Relaxed crystal structures

TiNb4C4 (I4/m), relaxed in OFR2:
{"group": "I4/m", "cell": {"a": 7.015, "c": 4.473}, "sites": [["Ti", "2a", 0, 0, 0], ["Nb", "8h", 0.1867, 0.3868, 0], ["C", "8h", 0.0969, 0.7047, 0]]}

Ti4NbN4 (C2/m), relaxed in r2SCAN:
{"group": "C2/m", "cell": {"a": 10.095, "b": 3.027, "c": 7.447, "beta": 120.94}, "sites": [["Nb", "2a", 0, 0, 0], ["Ti", "4i", 0.2059, 0, 0.8059], ["Ti", "4i", 0.3917, 0, 0.6114], ["N", "4i", 0.2093, 0, 0.3084], ["N", "4i", 0.3965, 0, 0.1081]]}
